Relaxed structures: In0.5Ga0.5As/In0.25Al0.75As on In0.25Al0.75As(001)

Each layer is strained to the substrate's lattice, and an alloy is one quasirandom cell.

A superlattice of the two layers (Al17As48Ga12In19), relaxed in r2SCAN:
96
Lattice="8.1614 0 0 0 8.1614 0 0 0 35.1711" pbc="T T T"
Ga 8.107 4.099 0.705
Ga 4.139 8.146 0.732
Ga 4.13 4.092 0.752
In 8.114 8.154 0.758
As 2.029 4.081 2.026
As 2.159 0.008 2.141
As 6.127 4.155 2.184
As 6.009 8.076 2.298
In 2.087 2.086 3.7
In 2.076 6.085 3.69
Ga 6.083 6.077 3.701
In 6.088 2.073 3.756
As 8.058 6.119 5.122
As 4.184 6.014 5.244
As 0.022 2.032 5.262
As 4.071 2.149 5.384
Ga 4.119 4.125 6.799
In 8.13 4.121 6.788
In 4.114 8.121 6.796
In 8.121 8.112 6.794
As 2.146 4.19 8.23
As 6.021 4.086 8.34
As 2.036 8.052 8.345
As 6.119 0.006 8.456
In 2.073 2.075 9.765
Ga 6.083 2.079 9.786
Ga 2.079 6.084 9.76
Ga 6.091 6.092 9.77
As 0.006 6.014 11.094
As 8.06 2.153 11.208
As 4.083 6.123 11.2
As 4.179 2.032 11.314
Ga 4.103 4.115 12.622
Ga 8.127 4.124 12.639
In 8.136 8.126 12.626
Ga 4.116 8.12 12.66
As 2.05 4.089 13.961
As 6.097 4.195 14.052
As 2.136 8.16 14.076
As 6.036 8.046 14.168
In 2.089 2.083 15.622
In 6.081 2.076 15.574
In 2.08 6.085 15.634
Ga 6.077 6.08 15.615
As 8.142 2.144 17.132
As 8.047 6.014 17.056
As 4.195 6.101 17.191
As 4.112 2.051 17.268
Al 4.133 4.091 18.615
Al 8.1 4.095 18.572
Al 4.142 8.144 18.586
In 8.097 8.142 18.563
As 2.025 4.106 19.865
As 2.132 8.14 19.941
As 6.127 4.074 20.083
As 6.025 0.007 20.158
In 2.048 2.061 21.482
Al 6.108 2.055 21.532
In 2.049 6.102 21.526
Al 6.11 6.107 21.496
As 4.164 2.049 23.023
As 8.074 2.04 23.005
As 4.196 6.111 23.004
As 8.046 6.122 22.987
Al 4.119 4.092 24.377
Al 8.114 4.093 24.375
Al 4.122 8.147 24.379
Al 8.117 8.149 24.377
As 2.046 4.177 25.681
As 2.038 8.064 25.698
As 6.121 0.001 25.826
As 6.107 4.079 25.809
In 2.059 2.049 27.198
Al 6.106 2.05 27.197
Al 2.055 6.11 27.188
Al 6.108 6.11 27.197
As 8.153 6.027 28.548
As 8.051 2.133 28.638
As 4.093 6.13 28.621
As 4.195 2.029 28.711
Al 4.121 4.098 30.035
Al 8.109 4.101 30.065
Al 4.131 8.143 30.075
In 8.105 8.139 30.086
As 2.049 4.071 31.327
As 2.141 0.012 31.458
As 6.095 4.102 31.526
As 6.012 8.148 31.658
In 2.08 2.085 33.013
Al 6.088 2.08 32.973
In 2.08 6.081 32.973
Al 6.087 6.088 32.997
As 8.047 2.13 34.427
As 8.07 6.041 34.406
As 4.206 2.056 34.541
As 4.178 6.102 34.52
